Relaxed structures: Re on AlSb(110)

The contact is strained to fit the semiconductor's face, in one or more orientations, and the learned potential PET-MAD chose the terminations. DFT then relaxed each cell, with the semiconductor's middle held.

A periodic cell with two interfaces (Al54Re112Sb54), relaxed in r2SCAN:
220
Lattice="4.3701 6.1803 0 -13.1104 6.1803 0 2.7685 -2.2576 44.2396" pbc="T T T"
Al 0 0 1.093
Sb -2.185 1.545 1.093
Al -8.74 6.18 1.093
Al -4.37 6.18 1.093
Al 0 6.18 1.093
Sb -10.925 7.725 1.093
Sb -6.555 7.725 1.093
Sb -2.185 7.725 1.093
Al -6.555 3.09 3.278
Al -2.185 3.09 3.278
Al 2.185 3.09 3.278
Sb -8.74 4.635 3.278
Sb -4.37 4.635 3.278
Sb 0 4.635 3.278
Al -6.555 9.27 3.278
Sb -8.74 10.815 3.278
Al 0 0 5.463
Sb -2.185 1.545 5.463
Al -8.74 6.18 5.463
Al -4.37 6.18 5.463
Al 0 6.18 5.463
Sb -10.925 7.725 5.463
Sb -6.555 7.725 5.463
Sb -2.185 7.725 5.463
Al -6.521 3.11 7.625
Al 2.179 3.093 7.614
Sb -8.732 4.583 7.591
Sb 0.006 4.596 7.625
Al -6.573 9.31 7.59
Sb -8.766 10.786 7.602
Al -2.18 3.055 7.71
Sb -4.345 4.651 7.676
Al -8.749 6.252 9.623
Al 0.02 6.187 9.741
Sb -10.954 7.709 9.73
Al 0.042 -0.055 9.76
Al -4.428 6.287 9.813
Sb -2.121 7.732 9.77
Sb -6.649 7.822 9.762
Sb -2.128 1.522 9.959
Sb -4.855 4.913 12.15
Sb 2.352 4.592 12.156
Sb -0.718 5.299 12.21
Sb -8.259 5.675 12.229
Sb -7.701 11.346 12.168
Sb -4.367 8.854 12.265
Al 1.57 1.899 12.357
Al -1.321 2.407 12.412
Al -7.241 8.442 12.393
Al -1.488 8.395 12.353
Re 2.826 2.978 14.429
Re -4.526 3.358 14.419
Re -1.834 4.131 14.436
Re -6.486 5.298 14.431
Re 3.601 5.715 14.354
Re -3.785 6.069 14.417
Re -11.105 6.428 14.434
Re -1.014 6.822 14.441
Re -8.402 7.246 14.44
Re -2.69 1.411 14.517
Re 0.098 2.178 14.5
Re -9.175 4.503 14.505
Re 0.874 4.915 14.496
Re -5.652 8.015 14.49
Re -2.919 8.721 14.547
Re -7.587 9.941 14.527
Re 2.486 4.561 16.543
Re -4.903 4.946 16.533
Re -2.183 5.72 16.543
Re -1.091 1.079 16.59
Re 1.66 1.865 16.562
Re -2.994 3.024 16.565
Re -0.293 3.777 16.599
Re -7.648 4.177 16.607
Re 5.187 5.357 16.559
Re -9.559 6.109 16.584
Re 0.542 6.466 16.597
Re -6.843 6.853 16.564
Re -4.105 7.652 16.615
Re -1.331 8.426 16.611
Re -8.726 8.802 16.623
Re -6.014 9.557 16.604
Re 1.992 0.242 18.836
Re -2.659 1.418 18.833
Re 0.085 2.163 18.835
Re 2.796 2.95 18.839
Re -4.56 3.347 18.838
Re -1.826 4.117 18.844
Re 0.912 4.884 18.833
Re -6.461 5.278 18.846
Re 3.621 5.646 18.849
Re -3.736 6.036 18.845
Re -1.018 6.812 18.847
Re -8.384 7.2 18.845
Re -5.66 7.964 18.849
Re -2.926 8.747 18.839
Re -7.57 9.914 18.84
Re -9.206 4.5 18.853
Re 0.833 -0.841 21.036
Re -1.091 1.086 21.019
Re 1.653 1.861 21.046
Re -5.718 2.247 21.025
Re -0.266 3.784 21.019
Re -7.639 4.174 21.032
Re 2.468 4.566 21.041
Re -4.899 4.951 21.04
Re -2.163 5.726 21.032
Re -9.541 6.112 21.037
Re 0.559 6.486 21.04
Re -6.818 6.878 21.04
Re -4.09 7.652 21.041
Re -8.729 8.816 21.034
Re -5.995 9.588 21.039
Re -2.988 3.022 21.053
Re 1.989 0.235 23.233
Re -2.652 1.396 23.246
Re 0.075 2.183 23.224
Re 2.809 2.942 23.234
Re -4.556 3.333 23.235
Re -1.825 4.12 23.235
Re -9.2 4.491 23.237
Re 0.895 4.883 23.235
Re -6.47 5.272 23.226
Re 3.635 5.658 23.229
Re -3.737 6.039 23.231
Re -1.01 6.826 23.231
Re -8.395 7.194 23.234
Re -5.667 7.976 23.24
Re -2.908 8.757 23.243
Re -7.564 9.895 23.234
Re -4.087 7.64 25.417
Re 0.829 -0.838 25.486
Re -1.078 1.086 25.483
Re 1.642 1.832 25.464
Re -5.728 2.239 25.52
Re -2.983 3.021 25.487
Re -0.268 3.754 25.52
Re -7.66 4.167 25.509
Re 2.443 4.555 25.471
Re -4.913 4.93 25.467
Re -2.154 5.719 25.505
Re -9.529 6.105 25.506
Re 0.547 6.491 25.509
Re -6.818 6.841 25.492
Re -8.719 8.821 25.482
Re -6.021 9.579 25.523
Re 2.791 2.92 27.54
Re -5.635 7.989 27.539
Re 2.024 0.287 27.613
Re -2.624 1.464 27.573
Re 0.068 2.187 27.632
Re -4.572 3.389 27.617
Re -1.829 4.113 27.648
Re 0.905 4.893 27.638
Re 3.668 5.625 27.571
Re -3.764 6.053 27.551
Re -8.388 7.239 27.607
Re -2.94 8.743 27.584
Re -9.222 4.498 27.662
Re -6.477 5.272 27.661
Re -0.979 6.842 27.678
Re -7.607 9.934 27.703
Al 2.625 4.424 29.613
Al -5.166 6.386 29.644
Al 0.446 0.289 29.722
Al -8.018 5.578 29.705
Al -2.438 5.777 29.662
Al 0.685 6.549 29.752
Sb -5.925 9.359 29.845
Sb 3.15 1.586 29.915
Sb -5.85 2.51 29.896
Sb -1.534 2.516 29.919
Sb -3.882 5.55 32.14
Al 2.766 3.931 32.215
Al -1.646 3.951 32.219
Sb 0.538 -0.629 32.28
Al -5.925 3.78 32.291
Sb 0.55 5.497 32.256
Sb -8.085 5.329 32.359
Al -6.026 10.202 32.383
Al 0.557 0.891 34.439
Sb -1.642 2.406 34.416
Sb 2.77 2.374 34.385
Al -8.162 7.011 34.424
Al -3.797 7.025 34.404
Sb -5.996 8.534 34.445
Sb -5.949 2.313 34.485
Al 0.59 6.982 34.467
Sb 0.577 -0.696 36.592
Al -5.986 3.932 36.608
Al -1.616 3.93 36.602
Al 2.787 3.908 36.583
Sb 0.597 5.434 36.623
Sb -8.171 5.467 36.598
Sb -3.799 5.471 36.584
Al -5.987 10.109 36.604
Al 0.583 0.832 38.777
Sb -5.972 2.378 38.777
Sb -1.602 2.378 38.777
Sb 2.768 2.378 38.777
Al -8.157 7.013 38.777
Al -3.787 7.013 38.777
Al 0.583 7.013 38.777
Sb -5.972 8.558 38.777
Sb 0.583 -0.713 40.962
Al -5.972 3.923 40.962
Al -1.602 3.923 40.962
Al 2.768 3.923 40.962
Sb -8.157 5.468 40.962
Sb -3.787 5.468 40.962
Sb 0.583 5.468 40.962
Al -5.972 10.103 40.962
Al 0.583 0.832 43.147
Sb -5.972 2.378 43.147
Sb -1.602 2.378 43.147
Sb 2.768 2.378 43.147
Al -8.157 7.013 43.147
Al -3.787 7.013 43.147
Al 0.583 7.013 43.147
Sb -5.972 8.558 43.147
